Relaxed structures: In0.4375Al0.0625Ga0.5As/GaAs on GaAs(001)

Each layer is strained to the substrate's lattice, and an alloy is one quasirandom cell.

A superlattice of the two layers (Al2As48Ga34In12), relaxed in r2SCAN:
96
Lattice="7.9917 0 0 0 7.9917 0 0 0 35.0305" pbc="T T T"
Ga 3.975 4.015 0.724
In 0.028 4.01 0.763
In 0.029 7.976 0.774
Al 3.977 7.977 0.779
As 5.901 0.007 2.238
As 5.884 3.995 2.196
As 2.116 4.078 2.289
As 2.1 7.904 2.331
In 2.049 2.014 3.849
In 5.933 2.021 3.85
Ga 2.057 5.972 3.812
In 5.949 5.977 3.839
As 0.115 5.905 5.275
As 7.988 2.102 5.407
As 3.89 5.994 5.411
As 3.99 1.99 5.548
Ga 0.045 4.044 6.853
Ga 3.968 4.032 6.86
Ga 3.953 7.949 6.873
In 0.033 7.96 6.857
As 5.988 4.101 8.216
As 2.02 4.005 8.327
As 5.886 7.89 8.31
As 2.099 0.004 8.42
Ga 2.055 2.027 9.781
In 5.929 2.026 9.784
Ga 2.046 5.977 9.775
Ga 5.933 5.97 9.767
As 7.985 5.991 11.064
As 0.104 2.001 11.181
As 3.987 5.978 11.278
As 3.88 2.017 11.4
In 0.042 4.038 12.745
In 0.047 7.949 12.74
Al 3.956 7.957 12.748
Ga 3.95 4.038 12.775
As 5.9 -0.001 14.176
As 5.906 3.996 14.193
As 2.083 4.11 14.336
As 2.1 7.869 14.321
In 2.029 1.99 15.817
In 5.957 1.993 15.812
In 5.968 5.998 15.813
Ga 2.04 5.994 15.87
As 0.084 5.995 17.332
As 7.989 1.994 17.41
As 3.925 5.993 17.404
As 3.995 1.992 17.482
Ga 0.015 4.011 18.776
Ga 3.984 4.009 18.825
Ga 0.015 7.973 18.781
Ga 3.983 7.971 18.83
As 1.987 3.998 20.224
As 6.007 4.014 20.195
As 1.987 7.986 20.228
As 6.006 7.969 20.198
Ga 1.993 1.997 21.622
Ga 6 1.997 21.591
Ga 1.991 5.991 21.632
Ga 6 5.991 21.626
As 4.003 1.997 23.013
As 7.985 1.997 23.021
As 3.997 5.992 23.027
As 7.99 5.992 23.036
Ga 3.998 0.002 24.43
Ga 7.99 0.002 24.43
Ga 3.998 3.992 24.43
Ga 7.99 3.992 24.431
As 1.995 0.001 25.834
As 5.997 0 25.836
As 1.995 3.993 25.834
As 5.997 3.994 25.836
Ga 1.992 1.997 27.242
Ga 5.999 1.997 27.24
Ga 1.992 5.992 27.241
Ga 5.999 5.992 27.24
As 3.997 1.998 28.629
As 3.998 5.992 28.632
As 7.99 1.998 28.66
As 7.988 5.992 28.664
Ga 3.999 0.002 30.028
Ga 3.999 3.992 30.031
Ga 7.988 0.002 30.073
Ga 7.988 3.992 30.078
As 2.023 0.001 31.446
As 5.967 0.008 31.463
As 2.024 3.993 31.452
As 5.967 3.987 31.469
Ga 2.037 5.996 32.848
Ga 2.036 1.995 32.856
Ga 5.948 1.995 32.896
Ga 5.952 5.995 32.859
As 0.016 1.994 34.192
As 0.003 5.996 34.162
As 3.989 6.01 34.334
As 3.968 1.986 34.369
